Relaxed structures from a DFT study of these cases:
- bis(ethylcyclopentadienyl)ruthenium adsorbed on a full inhibitor layer of chlorotrimethylsilane (bound by SiMe3Cl → SiC3H9* + Cl*; 2.2 per nm²) on bare TiN(100)
- the reaction [Cl]* + Ru(EtCp)2 → EtCp* + [Cl]Ru(EtCp) (Ru(EtCp)2 = bis(ethylcyclopentadienyl)ruthenium) at a full inhibitor layer of chlorotrimethylsilane (bound by SiMe3Cl → SiC3H9* + Cl*; 2.2 per nm²) on bare TiN(100)
- bis(ethylcyclopentadienyl)ruthenium adsorbed on a full inhibitor layer of chlorotrimethylsilane (bound by SiMe3Cl → SiC3H9* + Cl*; 2.2 per nm²), less one molecule per cell, on bare TiN(100)
- the reaction [Cl]* + Ru(EtCp)2 → EtCp* + [Cl]Ru(EtCp) (Ru(EtCp)2 = bis(ethylcyclopentadienyl)ruthenium) at a full inhibitor layer of chlorotrimethylsilane (bound by SiMe3Cl → SiC3H9* + Cl*; 2.2 per nm²), less one molecule per cell, on bare TiN(100)

They can include metastable forms and reference structures, such as a clean host or a free molecule. Learned potentials proposed many of the starting structures, and made any amorphous part.

A slab (C26Cl4H54N80RuSi4Ti80), relaxed in r2SCAN+rVV10 with the first 80 atoms held:
249
Lattice="13.3585 0 0 0 13.3585 0 0 0 30" pbc="T T F"
N 0 0 6
N 6.679 0 6
Ti 4.676 0.668 6
Ti 11.355 0.668 6
N 2.672 1.336 6
N 9.351 1.336 6
Ti 0.668 2.004 6
Ti 7.347 2.004 6
N 5.343 2.672 6
N 12.023 2.672 6
Ti 3.34 3.34 6
Ti 10.019 3.34 6
N 1.336 4.008 6
N 8.015 4.008 6
Ti 6.011 4.676 6
Ti 12.691 4.676 6
N 4.008 5.343 6
N 10.687 5.343 6
Ti 2.004 6.011 6
Ti 8.683 6.011 6
N 0 6.679 6
N 6.679 6.679 6
Ti 4.676 7.347 6
Ti 11.355 7.347 6
N 2.672 8.015 6
N 9.351 8.015 6
Ti 0.668 8.683 6
Ti 7.347 8.683 6
N 5.343 9.351 6
N 12.023 9.351 6
Ti 3.34 10.019 6
Ti 10.019 10.019 6
N 1.336 10.687 6
N 8.015 10.687 6
Ti 6.011 11.355 6
Ti 12.691 11.355 6
N 4.008 12.023 6
N 10.687 12.023 6
Ti 2.004 12.691 6
Ti 8.683 12.691 6
Ti 0 0 8.112
Ti 6.679 0 8.112
N 4.676 0.668 8.112
N 11.355 0.668 8.112
Ti 2.672 1.336 8.112
Ti 9.351 1.336 8.112
N 0.668 2.004 8.112
N 7.347 2.004 8.112
Ti 5.343 2.672 8.112
Ti 12.023 2.672 8.112
N 3.34 3.34 8.112
N 10.019 3.34 8.112
Ti 1.336 4.008 8.112
Ti 8.015 4.008 8.112
N 6.011 4.676 8.112
N 12.691 4.676 8.112
Ti 4.008 5.343 8.112
Ti 10.687 5.343 8.112
N 2.004 6.011 8.112
N 8.683 6.011 8.112
Ti 0 6.679 8.112
Ti 6.679 6.679 8.112
N 4.676 7.347 8.112
N 11.355 7.347 8.112
Ti 2.672 8.015 8.112
Ti 9.351 8.015 8.112
N 0.668 8.683 8.112
N 7.347 8.683 8.112
Ti 5.343 9.351 8.112
Ti 12.023 9.351 8.112
N 3.34 10.019 8.112
N 10.019 10.019 8.112
Ti 1.336 10.687 8.112
Ti 8.015 10.687 8.112
N 6.011 11.355 8.112
N 12.691 11.355 8.112
Ti 4.008 12.023 8.112
Ti 10.687 12.023 8.112
N 2.004 12.691 8.112
N 8.683 12.691 8.112
Ti 4.654 0.671 10.211
Ti 11.353 0.665 10.221
Ti 0.686 1.975 10.22
Ti 7.367 1.989 10.233
N 5.349 2.677 10.237
N 12.029 2.678 10.245
Ti 3.325 3.328 10.225
Ti 10.002 3.333 10.226
Ti 6.029 4.705 10.227
Ti 12.707 4.706 10.23
Ti 2.007 6.047 10.235
Ti 8.683 6.04 10.24
N 13.355 6.676 10.249
Ti 11.354 7.341 10.227
Ti 4.677 7.353 10.241
Ti 0.682 8.65 10.222
Ti 7.36 8.672 10.229
N 12.024 9.356 10.249
Ti 3.325 9.995 10.229
Ti 9.986 10.008 10.22
N 1.337 10.688 10.248
Ti 6.054 11.344 10.228
Ti 12.705 11.381 10.231
N 4.008 12.015 10.237
Ti 1.99 12.727 10.217
Ti 8.696 12.697 10.239
N 13.351 13.357 10.242
N 6.679 0 10.253
N 2.674 1.341 10.265
N 9.356 1.335 10.264
N 1.338 4.012 10.252
N 8.016 4.015 10.252
N 4.008 5.343 10.254
N 10.685 5.34 10.252
N 6.677 6.682 10.256
N 2.679 8.018 10.273
N 9.356 8.017 10.272
N 5.348 9.354 10.258
N 8.016 10.69 10.258
N 10.691 12.016 10.255
Ti 5.328 2.666 12.219
Ti 12.015 2.672 12.231
Ti 12.016 9.349 12.233
Ti 4.004 12.037 12.213
Ti 6.686 0.005 12.284
N 4.686 0.665 12.296
N 11.362 0.675 12.307
N 7.334 2.006 12.347
N 3.343 3.349 12.322
N 10.028 3.354 12.32
Ti 1.339 4 12.259
Ti 8.011 3.996 12.278
N 6.006 4.645 12.287
N 12.693 4.644 12.303
Ti 4.015 5.346 12.28
Ti 10.695 5.344 12.276
N 2.009 6.006 12.349
N 8.688 6.01 12.344
N 4.681 7.353 12.331
N 11.358 7.353 12.312
Ti 5.33 9.361 12.282
N 3.342 10.043 12.335
N 10.026 10.035 12.336
Ti 1.337 10.683 12.254
N 12.694 11.322 12.305
N 5.98 11.366 12.286
Ti 10.7 12.025 12.279
N 2.012 12.689 12.328
N 8.695 12.7 12.333
Ti 0.01 0.02 12.38
N 0.664 2.009 12.364
Ti 0.011 6.69 12.405
Ti 6.686 6.695 12.411
N 0.656 8.69 12.355
N 7.342 8.685 12.351
Ti 8.031 10.698 12.407
Ti 2.682 1.338 12.479
Ti 9.363 1.34 12.454
Ti 2.677 8.021 12.492
Ti 9.356 8.019 12.484
H 7.353 3.5 14.473
H 10.429 5.646 14.543
H 3.786 5.654 14.532
H 4.826 10.252 14.55
H 5.414 13.029 14.563
H 7.077 0.353 14.698
H 0.845 3.759 14.726
H 4.477 3.994 14.701
H 11.244 4.046 14.73
H 10.485 12.187 14.656
Cl 2.919 1.356 14.802
Cl 9.479 1.417 14.777
Cl 2.751 8.095 14.804
Cl 9.465 8.066 14.797
H 0.987 10.573 14.773
H 11.446 10.68 14.808
Si 6.315 5.81 14.903
Si 12.939 5.969 14.922
H 5.998 8.93 14.853
Si 7.172 11.161 14.89
Si 12.996 12.711 14.895
H 8.583 4.702 14.975
C 4.569 5.039 15.013
C 11.245 5.095 15.042
C 6.401 12.903 15.024
C 7.547 4.379 15.111
C 5.722 9.958 15.118
C 11.381 11.73 15.111
H 1.995 11.946 15.303
C 0.836 4.631 15.402
C 1.005 11.491 15.386
H 1.849 5.035 15.455
H 12.025 1.423 15.822
C 12.873 0.793 16.101
H 0.419 1.403 16.106
H 7.492 3.957 16.12
H 4.248 5.053 16.06
H 10.906 5.093 16.085
H 12.091 7.993 16.075
H 6.229 13.135 16.084
H 5.629 2.041 16.236
H 5.37 9.905 16.154
H 11.118 11.713 16.174
C 12.911 7.295 16.257
H 0.488 7.854 16.29
H 9.054 10.271 16.313
H 0.597 4.203 16.384
C 8.288 11.038 16.407
H 0.891 11.126 16.414
C 6.439 6.833 16.483
H 7.328 7.463 16.524
H 5.556 7.463 16.601
H 8.774 11.999 16.591
H 12.69 0.428 17.117
H 7.999 1.154 17.083
H 4.003 12.262 17.085
H 12.744 6.836 17.238
C 5.561 2.349 17.269
H 6.466 6.135 17.328
H 7.675 10.793 17.279
H 3.452 3.084 17.416
H 1.757 0.222 17.555
H 8.638 2.643 17.719
C 4.404 2.905 17.896
C 8.008 1.78 17.977
C 4.162 12.478 18.133
C 6.614 2.255 18.24
H 6.276 11.821 18.494
C 1.783 0.045 18.633
H 1.141 12.532 18.817
H 9.653 0.686 18.858
Ru 4.915 1.025 18.865
C 5.361 12.249 18.875
H 0.205 1.475 19.043
C 3.186 13.054 19.009
C 8.651 1.022 19.131
H 1.844 2.13 19.193
C 4.733 3.16 19.263
H 8.051 0.15 19.395
C 1.221 1.252 19.372
C 6.089 2.762 19.473
H 8.744 1.647 20.022
H 4.074 3.579 20.008
C 5.136 12.685 20.215
C 3.798 13.178 20.298
H 6.625 2.83 20.408
H 1.188 1.081 20.45
H 5.848 12.645 21.025
H 3.331 0.222 21.183

A slab (C26Cl4H54N80RuSi4Ti80), relaxed in r2SCAN+rVV10 with the first 80 atoms held:
249
Lattice="13.3585 0 0 0 13.3585 0 0 0 30" pbc="T T F"
N 0 0 6
N 6.679 0 6
Ti 4.676 0.668 6
Ti 11.355 0.668 6
N 2.672 1.336 6
N 9.351 1.336 6
Ti 0.668 2.004 6
Ti 7.347 2.004 6
N 5.343 2.672 6
N 12.023 2.672 6
Ti 3.34 3.34 6
Ti 10.019 3.34 6
N 1.336 4.008 6
N 8.015 4.008 6
Ti 6.011 4.676 6
Ti 12.691 4.676 6
N 4.008 5.343 6
N 10.687 5.343 6
Ti 2.004 6.011 6
Ti 8.683 6.011 6
N 0 6.679 6
N 6.679 6.679 6
Ti 4.676 7.347 6
Ti 11.355 7.347 6
N 2.672 8.015 6
N 9.351 8.015 6
Ti 0.668 8.683 6
Ti 7.347 8.683 6
N 5.343 9.351 6
N 12.023 9.351 6
Ti 3.34 10.019 6
Ti 10.019 10.019 6
N 1.336 10.687 6
N 8.015 10.687 6
Ti 6.011 11.355 6
Ti 12.691 11.355 6
N 4.008 12.023 6
N 10.687 12.023 6
Ti 2.004 12.691 6
Ti 8.683 12.691 6
Ti 0 0 8.112
Ti 6.679 0 8.112
N 4.676 0.668 8.112
N 11.355 0.668 8.112
Ti 2.672 1.336 8.112
Ti 9.351 1.336 8.112
N 0.668 2.004 8.112
N 7.347 2.004 8.112
Ti 5.343 2.672 8.112
Ti 12.023 2.672 8.112
N 3.34 3.34 8.112
N 10.019 3.34 8.112
Ti 1.336 4.008 8.112
Ti 8.015 4.008 8.112
N 6.011 4.676 8.112
N 12.691 4.676 8.112
Ti 4.008 5.343 8.112
Ti 10.687 5.343 8.112
N 2.004 6.011 8.112
N 8.683 6.011 8.112
Ti 0 6.679 8.112
Ti 6.679 6.679 8.112
N 4.676 7.347 8.112
N 11.355 7.347 8.112
Ti 2.672 8.015 8.112
Ti 9.351 8.015 8.112
N 0.668 8.683 8.112
N 7.347 8.683 8.112
Ti 5.343 9.351 8.112
Ti 12.023 9.351 8.112
N 3.34 10.019 8.112
N 10.019 10.019 8.112
Ti 1.336 10.687 8.112
Ti 8.015 10.687 8.112
N 6.011 11.355 8.112
N 12.691 11.355 8.112
Ti 4.008 12.023 8.112
Ti 10.687 12.023 8.112
N 2.004 12.691 8.112
N 8.683 12.691 8.112
N 13.351 -0.001 10.243
Ti 4.657 0.671 10.21
Ti 11.354 0.665 10.221
Ti 0.684 1.976 10.222
Ti 7.369 1.99 10.236
N 5.349 2.677 10.237
N 12.028 2.679 10.245
Ti 3.324 3.329 10.225
Ti 10 3.332 10.229
Ti 6.032 4.705 10.227
Ti 12.708 4.706 10.229
Ti 2.005 6.047 10.235
Ti 8.682 6.04 10.241
N 13.355 6.677 10.248
Ti 11.354 7.341 10.227
Ti 4.678 7.353 10.239
Ti 0.683 8.653 10.224
Ti 7.361 8.672 10.229
N 12.025 9.356 10.249
Ti 3.324 9.996 10.231
Ti 9.986 10.008 10.219
N 1.337 10.688 10.249
Ti 6.054 11.344 10.226
Ti 12.707 11.381 10.23
N 4.007 12.015 10.236
Ti 1.987 12.725 10.219
Ti 8.694 12.699 10.238
N 6.679 0 10.251
N 2.674 1.341 10.264
N 9.357 1.335 10.266
N 1.337 4.013 10.253
N 8.017 4.015 10.254
N 4.008 5.343 10.254
N 10.685 5.34 10.253
N 6.677 6.682 10.255
N 2.679 8.018 10.274
N 9.356 8.017 10.272
N 5.348 9.354 10.257
N 8.016 10.691 10.257
N 10.691 12.016 10.254
Ti 5.328 2.667 12.219
Ti 12.014 2.672 12.231
Ti 12.016 9.35 12.234
Ti 4.005 12.037 12.212
Ti 6.686 0.005 12.285
N 4.685 0.665 12.293
N 11.364 0.672 12.309
N 3.344 3.351 12.322
N 10.028 3.352 12.327
Ti 1.339 4 12.263
Ti 8.014 3.994 12.288
N 6.005 4.646 12.286
N 12.691 4.645 12.3
Ti 4.014 5.345 12.276
Ti 10.695 5.346 12.276
N 2.009 6.007 12.348
N 8.689 6.013 12.342
N 4.682 7.352 12.331
N 11.359 7.353 12.313
Ti 5.33 9.361 12.28
N 3.343 10.043 12.338
N 10.026 10.036 12.334
Ti 1.338 10.685 12.26
N 12.692 11.325 12.303
N 5.979 11.364 12.28
Ti 10.699 12.024 12.274
N 2.012 12.69 12.326
N 8.695 12.699 12.331
Ti 0.004 0.02 12.389
N 0.662 2.01 12.364
N 7.335 2.005 12.352
Ti 0.009 6.692 12.403
Ti 6.684 6.696 12.411
N 0.656 8.691 12.357
N 7.342 8.686 12.35
Ti 8.031 10.698 12.403
Ti 2.681 1.338 12.468
Ti 9.363 1.337 12.458
Ti 2.678 8.02 12.49
Ti 9.356 8.02 12.484
H 7.334 3.477 14.489
H 4.845 10.177 14.539
H 6.939 0.381 14.622
H 3.833 5.671 14.572
H 10.454 5.678 14.562
H 5.311 12.974 14.572
H 0.801 3.716 14.678
H 4.509 4.001 14.663
H 11.236 4.056 14.715
H 1.047 10.502 14.694
H 10.545 12.132 14.693
Cl 2.911 1.363 14.792
Cl 9.502 1.374 14.79
H 8.618 4.7 14.781
Cl 2.767 8.075 14.803
Cl 9.474 8.09 14.799
H 11.503 10.623 14.809
Si 6.351 5.803 14.907
Si 12.961 5.953 14.918
H 6.068 8.911 14.879
Si 7.157 11.182 14.871
Si 13.054 12.653 14.91
C 4.607 5.027 15.027
C 11.259 5.099 15.046
C 6.322 12.898 14.985
C 7.607 4.383 15.055
C 5.749 9.932 15.118
C 11.442 11.666 15.136
H 2.067 11.872 15.219
C 0.856 4.594 15.346
H 1.88 4.97 15.339
C 1.079 11.416 15.314
H 6.197 13.14 16.048
H 12.11 1.262 16.08
H 7.687 4.006 16.079
H 4.292 4.992 16.075
H 10.925 5.083 16.09
H 12.125 7.945 16.13
C 13 0.642 16.225
H 0.524 1.28 16.192
H 5.197 2.128 16.189
H 5.391 9.893 16.152
H 11.19 11.627 16.201
H 0.668 4.174 16.341
C 12.956 7.251 16.283
H 0.527 7.818 16.312
H 0.991 11.03 16.337
H 8.935 10.286 16.416
C 8.252 11.134 16.403
C 6.489 6.808 16.497
H 7.374 7.443 16.535
H 8.831 12.057 16.482
H 5.603 7.43 16.634
H 7.693 1.294 16.818
C 5.734 2.343 17.101
H 12.933 0.191 17.221
H 6.533 6.097 17.331
H 12.811 6.768 17.255
H 7.6 11.073 17.28
C 7.045 1.885 17.444
H 2.471 0.316 17.537
H 4.622 12.014 17.56
H 9.715 0.996 17.968
C 5.251 3.132 18.188
H 4.295 3.63 18.235
C 4.741 12.473 18.531
C 2.405 0.257 18.628
H 0.824 1.733 18.722
C 7.378 2.382 18.743
H 1.737 12.771 18.847
Ru 5.603 1.092 18.875
C 9.452 0.96 19.027
H 2.447 2.388 18.987
H 8.848 0.065 19.191
C 1.793 1.536 19.182
C 6.259 3.149 19.201
H 6.76 11.77 19.206
C 3.762 13.298 19.172
H 9.305 3.093 19.255
C 8.686 2.209 19.449
C 5.867 12.343 19.399
H 10.378 0.862 19.595
H 6.199 3.665 20.147
H 1.641 1.471 20.261
C 4.302 0.318 20.444
H 8.506 2.195 20.527
C 5.596 13.089 20.583
H 3.811 0.937 21.179
H 6.247 13.181 21.438

A slab (C12Cl4H36N80Si4Ti80), relaxed in r2SCAN+rVV10 with the first 80 atoms held:
216
Lattice="13.3585 0 0 0 13.3585 0 0 0 25" pbc="T T F"
N 0 0 6
N 6.679 0 6
Ti 4.676 0.668 6
Ti 11.355 0.668 6
N 2.672 1.336 6
N 9.351 1.336 6
Ti 0.668 2.004 6
Ti 7.347 2.004 6
N 5.343 2.672 6
N 12.023 2.672 6
Ti 3.34 3.34 6
Ti 10.019 3.34 6
N 1.336 4.008 6
N 8.015 4.008 6
Ti 6.011 4.676 6
Ti 12.691 4.676 6
N 4.008 5.343 6
N 10.687 5.343 6
Ti 2.004 6.011 6
Ti 8.683 6.011 6
N 0 6.679 6
N 6.679 6.679 6
Ti 4.676 7.347 6
Ti 11.355 7.347 6
N 2.672 8.015 6
N 9.351 8.015 6
Ti 0.668 8.683 6
Ti 7.347 8.683 6
N 5.343 9.351 6
N 12.023 9.351 6
Ti 3.34 10.019 6
Ti 10.019 10.019 6
N 1.336 10.687 6
N 8.015 10.687 6
Ti 6.011 11.355 6
Ti 12.691 11.355 6
N 4.008 12.023 6
N 10.687 12.023 6
Ti 2.004 12.691 6
Ti 8.683 12.691 6
Ti 0 0 8.112
Ti 6.679 0 8.112
N 4.676 0.668 8.112
N 11.355 0.668 8.112
Ti 2.672 1.336 8.112
Ti 9.351 1.336 8.112
N 0.668 2.004 8.112
N 7.347 2.004 8.112
Ti 5.343 2.672 8.112
Ti 12.023 2.672 8.112
N 3.34 3.34 8.112
N 10.019 3.34 8.112
Ti 1.336 4.008 8.112
Ti 8.015 4.008 8.112
N 6.011 4.676 8.112
N 12.691 4.676 8.112
Ti 4.008 5.343 8.112
Ti 10.687 5.343 8.112
N 2.004 6.011 8.112
N 8.683 6.011 8.112
Ti 0 6.679 8.112
Ti 6.679 6.679 8.112
N 4.676 7.347 8.112
N 11.355 7.347 8.112
Ti 2.672 8.015 8.112
Ti 9.351 8.015 8.112
N 0.668 8.683 8.112
N 7.347 8.683 8.112
Ti 5.343 9.351 8.112
Ti 12.023 9.351 8.112
N 3.34 10.019 8.112
N 10.019 10.019 8.112
Ti 1.336 10.687 8.112
Ti 8.015 10.687 8.112
N 6.011 11.355 8.112
N 12.691 11.355 8.112
Ti 4.008 12.023 8.112
Ti 10.687 12.023 8.112
N 2.004 12.691 8.112
N 8.683 12.691 8.112
N 6.679 -0.001 10.25
Ti 4.657 0.671 10.209
Ti 11.352 0.665 10.221
Ti 0.684 1.975 10.222
Ti 7.369 1.988 10.234
N 5.349 2.677 10.236
N 12.028 2.678 10.244
Ti 3.323 3.329 10.224
Ti 10.001 3.332 10.228
Ti 6.029 4.705 10.226
Ti 12.707 4.705 10.229
Ti 2.006 6.047 10.235
Ti 8.682 6.041 10.242
N 13.355 6.677 10.248
Ti 11.354 7.34 10.227
Ti 4.679 7.353 10.241
Ti 0.683 8.653 10.224
Ti 7.36 8.671 10.23
N 12.024 9.356 10.248
Ti 3.323 9.996 10.231
Ti 9.984 10.008 10.22
N 1.336 10.688 10.25
Ti 6.054 11.344 10.227
Ti 12.706 11.381 10.229
N 4.007 12.015 10.236
Ti 1.987 12.725 10.219
Ti 8.694 12.699 10.239
N 13.351 13.357 10.243
N 2.674 1.341 10.265
N 9.357 1.335 10.266
N 1.337 4.012 10.253
N 8.016 4.014 10.252
N 4.008 5.343 10.254
N 10.685 5.34 10.254
N 6.677 6.681 10.255
N 2.679 8.018 10.274
N 9.355 8.017 10.272
N 5.348 9.354 10.258
N 8.015 10.69 10.258
N 10.691 12.016 10.255
Ti 5.327 2.667 12.218
Ti 12.014 2.672 12.23
Ti 12.015 9.35 12.233
Ti 4.005 12.038 12.211
Ti 6.687 0.006 12.284
N 4.687 0.664 12.291
N 11.363 0.673 12.311
N 7.336 2.006 12.349
N 3.344 3.35 12.32
N 10.027 3.352 12.324
Ti 1.338 4 12.263
Ti 8.011 3.994 12.277
N 6.005 4.644 12.287
N 12.691 4.643 12.299
Ti 4.014 5.346 12.277
Ti 10.694 5.345 12.279
N 2.008 6.007 12.348
N 8.688 6.009 12.349
N 4.682 7.351 12.332
N 11.358 7.354 12.311
Ti 5.33 9.36 12.282
N 3.342 10.043 12.337
N 10.025 10.036 12.335
Ti 1.337 10.685 12.263
N 12.69 11.324 12.299
N 5.979 11.366 12.284
Ti 10.698 12.024 12.277
N 2.012 12.691 12.324
N 8.696 12.701 12.332
Ti 0.005 0.022 12.386
N 0.663 2.009 12.364
Ti 0.009 6.693 12.399
Ti 6.687 6.69 12.415
N 0.655 8.691 12.357
N 7.342 8.686 12.353
Ti 8.03 10.697 12.408
Ti 2.683 1.337 12.477
Ti 9.364 1.339 12.468
Ti 2.677 8.02 12.491
Ti 9.357 8.021 12.484
H 7.396 3.506 14.465
H 10.421 5.652 14.545
H 4.832 10.24 14.525
H 7.009 0.386 14.562
H 3.801 5.637 14.568
H 1.003 10.448 14.631
H 5.356 13.028 14.628
H 0.785 3.715 14.667
H 4.506 3.982 14.691
H 11.221 4.043 14.722
H 10.54 12.156 14.69
Cl 2.935 1.357 14.789
Cl 9.493 1.391 14.794
Cl 2.765 8.071 14.804
Cl 9.475 8.086 14.799
H 11.468 10.627 14.784
Si 6.329 5.803 14.909
Si 12.938 5.95 14.904
H 6.027 8.948 14.864
Si 7.165 11.19 14.882
Si 13.059 12.628 14.897
C 4.589 5.018 15.033
C 11.237 5.092 15.033
C 6.386 12.937 14.988
C 7.543 4.361 15.148
H 8.586 4.68 15.094
C 5.725 9.973 15.11
C 11.43 11.667 15.121
H 2.061 11.792 15.158
C 0.832 4.593 15.336
H 1.854 4.973 15.338
C 1.064 11.356 15.258
H 6.341 13.231 16.042
H 12.169 1.228 16.117
H 7.419 3.897 16.133
H 4.27 5.003 16.081
H 10.909 5.093 16.079
H 12.111 7.951 16.107
H 5.357 9.928 16.141
C 13.052 0.594 16.234
H 0.584 1.22 16.191
H 11.184 11.62 16.187
H 0.639 4.171 16.33
C 12.936 7.252 16.263
H 0.512 7.811 16.291
H 0.984 10.954 16.275
H 8.892 10.229 16.444
C 8.243 11.104 16.423
C 6.453 6.851 16.473
H 7.33 7.497 16.491
H 8.859 12.001 16.497
H 5.561 7.468 16.587
H 13.001 0.13 17.225
H 12.786 6.774 17.238
H 6.504 6.175 17.334
H 7.589 11.074 17.302

A slab (C26Cl4H54N80RuSi4Ti80), relaxed in r2SCAN+rVV10 with the first 80 atoms held:
249
Lattice="13.3585 0 0 0 13.3585 0 0 0 30" pbc="T T F"
N 0 0 6
N 6.679 0 6
Ti 4.676 0.668 6
Ti 11.355 0.668 6
N 2.672 1.336 6
N 9.351 1.336 6
Ti 0.668 2.004 6
Ti 7.347 2.004 6
N 5.343 2.672 6
N 12.023 2.672 6
Ti 3.34 3.34 6
Ti 10.019 3.34 6
N 1.336 4.008 6
N 8.015 4.008 6
Ti 6.011 4.676 6
Ti 12.691 4.676 6
N 4.008 5.343 6
N 10.687 5.343 6
Ti 2.004 6.011 6
Ti 8.683 6.011 6
N 0 6.679 6
N 6.679 6.679 6
Ti 4.676 7.347 6
Ti 11.355 7.347 6
N 2.672 8.015 6
N 9.351 8.015 6
Ti 0.668 8.683 6
Ti 7.347 8.683 6
N 5.343 9.351 6
N 12.023 9.351 6
Ti 3.34 10.019 6
Ti 10.019 10.019 6
N 1.336 10.687 6
N 8.015 10.687 6
Ti 6.011 11.355 6
Ti 12.691 11.355 6
N 4.008 12.023 6
N 10.687 12.023 6
Ti 2.004 12.691 6
Ti 8.683 12.691 6
Ti 0 0 8.112
Ti 6.679 0 8.112
N 4.676 0.668 8.112
N 11.355 0.668 8.112
Ti 2.672 1.336 8.112
Ti 9.351 1.336 8.112
N 0.668 2.004 8.112
N 7.347 2.004 8.112
Ti 5.343 2.672 8.112
Ti 12.023 2.672 8.112
N 3.34 3.34 8.112
N 10.019 3.34 8.112
Ti 1.336 4.008 8.112
Ti 8.015 4.008 8.112
N 6.011 4.676 8.112
N 12.691 4.676 8.112
Ti 4.008 5.343 8.112
Ti 10.687 5.343 8.112
N 2.004 6.011 8.112
N 8.683 6.011 8.112
Ti 0 6.679 8.112
Ti 6.679 6.679 8.112
N 4.676 7.347 8.112
N 11.355 7.347 8.112
Ti 2.672 8.015 8.112
Ti 9.351 8.015 8.112
N 0.668 8.683 8.112
N 7.347 8.683 8.112
Ti 5.343 9.351 8.112
Ti 12.023 9.351 8.112
N 3.34 10.019 8.112
N 10.019 10.019 8.112
Ti 1.336 10.687 8.112
Ti 8.015 10.687 8.112
N 6.011 11.355 8.112
N 12.691 11.355 8.112
Ti 4.008 12.023 8.112
Ti 10.687 12.023 8.112
N 2.004 12.691 8.112
N 8.683 12.691 8.112
Ti 4.653 0.662 10.225
Ti 11.352 0.66 10.226
Ti 0.683 1.972 10.221
Ti 7.366 1.989 10.232
N 5.348 2.675 10.237
N 12.029 2.677 10.243
Ti 3.326 3.328 10.218
Ti 10.002 3.334 10.221
N 8.015 4.014 10.249
Ti 6.028 4.706 10.224
Ti 12.707 4.708 10.227
N 10.685 5.34 10.25
Ti 2.007 6.045 10.233
Ti 8.681 6.039 10.239
N 13.356 6.677 10.247
Ti 11.353 7.339 10.223
Ti 4.679 7.355 10.24
Ti 0.684 8.649 10.218
Ti 7.359 8.672 10.229
N 12.024 9.355 10.246
Ti 3.334 10.002 10.238
Ti 9.987 10.013 10.22
N 1.337 10.686 10.249
Ti 6.045 11.347 10.237
Ti 12.699 11.384 10.229
N 4.008 12.014 10.248
Ti 1.995 12.723 10.225
Ti 8.697 12.699 10.241
N 2.674 1.34 10.266
N 9.356 1.337 10.265
N 1.336 4.011 10.251
N 4.008 5.344 10.252
N 6.677 6.682 10.255
N 2.68 8.019 10.272
N 9.356 8.017 10.268
N 5.35 9.355 10.254
N 8.014 10.691 10.252
N 10.69 12.016 10.255
N 6.679 13.357 10.252
N 13.352 13.355 10.25
Ti 5.332 2.665 12.219
Ti 12.019 2.668 12.227
Ti 12.014 9.346 12.227
Ti 1.333 10.67 12.246
Ti 6.689 0.002 12.283
N 4.682 0.666 12.324
N 11.362 0.677 12.304
N 7.335 2.006 12.349
N 3.346 3.36 12.297
N 10.029 3.361 12.303
Ti 1.334 4.007 12.256
Ti 8.008 3.999 12.274
N 6.005 4.647 12.286
N 12.692 4.644 12.301
Ti 4.014 5.344 12.276
Ti 10.696 5.342 12.275
N 2.007 6.005 12.346
N 8.687 6.007 12.346
N 4.684 7.351 12.333
N 11.358 7.352 12.304
N 7.349 8.681 12.342
Ti 5.343 9.359 12.284
N 3.341 10.035 12.338
N 10.026 10.027 12.325
N 12.692 11.314 12.299
N 5.991 11.364 12.301
Ti 3.995 12.036 12.257
Ti 10.695 12.034 12.305
N 2.001 12.694 12.335
N 8.694 12.707 12.338
N 0.656 2.009 12.357
Ti 0.009 6.692 12.401
Ti 6.685 6.685 12.42
N 0.656 8.688 12.351
Ti 8.043 10.691 12.397
Ti 0.019 13.357 12.404
Ti 2.676 1.361 12.465
Ti 9.36 1.358 12.451
Ti 2.68 8.02 12.481
Ti 9.355 8.015 12.477
H 7.336 3.48 14.446
H 5.064 9.828 14.416
H 10.186 12.505 14.413
H 5.859 13.211 14.403
H 10.397 5.644 14.524
H 3.789 5.676 14.567
H 0.764 3.748 14.722
H 4.464 4.006 14.657
H 11.224 4.052 14.724
H 10.896 10.862 14.661
H 4.386 11.827 14.738
H 2.67 12.329 14.653
Cl 2.829 1.613 14.779
Cl 9.542 1.577 14.778
Cl 2.732 8.065 14.806
Cl 9.476 8.06 14.792
H 0.5 10.236 14.849
Si 6.317 5.79 14.924
Si 12.913 5.978 14.916
H 6.412 8.766 14.931
Si 7.293 11.061 14.916
C 10.99 11.928 14.896
Si 12.785 12.582 14.888
H 7.504 0.176 15.04
C 4.564 5.033 15.021
C 11.218 5.103 15.025
C 7.511 4.326 15.132
H 8.559 4.627 15.061
C 5.94 9.74 15.08
C 6.648 12.854 15.087
H 3.115 10.698 15.199
C 3.401 11.75 15.215
C 0.798 4.629 15.384
H 1.822 5.006 15.398
C 0.256 11.018 15.582
H 10.68 12.002 15.942
H 12.227 1.4 15.959
H 7.402 3.857 16.116
H 4.238 4.994 16.067
H 10.876 5.107 16.067
H 12.068 7.982 16.113
H 5.474 9.724 16.07
H 1.163 11.224 16.143
H 6.197 13.009 16.072
C 12.871 0.556 16.219
H 0.533 0.93 16.333
C 12.887 7.278 16.279
H 0.464 7.835 16.326
H 12.907 10.551 16.277
H 0.586 4.22 16.379
H 9.118 10.165 16.43
C 6.463 6.762 16.537
C 8.298 10.876 16.508
H 7.375 7.356 16.605
C 3.477 12.292 16.65
H 5.608 7.425 16.676
H 4.042 13.224 16.666
H 8.695 11.843 16.824
H 2.465 12.565 16.963
H 12.529 0.161 17.182
H 12.719 6.794 17.248
H 7.617 10.523 17.288
H 6.464 6.037 17.359
H 2.642 9.581 17.473
C 4.057 11.315 17.622
C 3.533 10.011 17.908
H 2.279 2.218 18.353
C 5.259 11.464 18.389
H 5.898 12.335 18.392
H 1.203 0.035 18.622
H 3.564 1.033 18.614
C 4.408 9.363 18.832
C 2.702 1.518 19.076
C 5.476 10.262 19.132
H 4.286 8.367 19.23
C 1.668 0.485 19.504
Ru 3.59 11.167 19.749
H 6.306 10.065 19.793
H 3.061 2.096 19.93
H 0.854 0.989 20.042
H 0.691 11.13 20.096
C 2.211 12.749 20.367
C 1.599 11.471 20.571
C 3.385 12.789 21.187
H 4.073 0.258 21.265
C 2.383 10.733 21.509
H 2.176 9.736 21.867
C 3.49 11.55 21.891
H 4.266 11.282 22.59
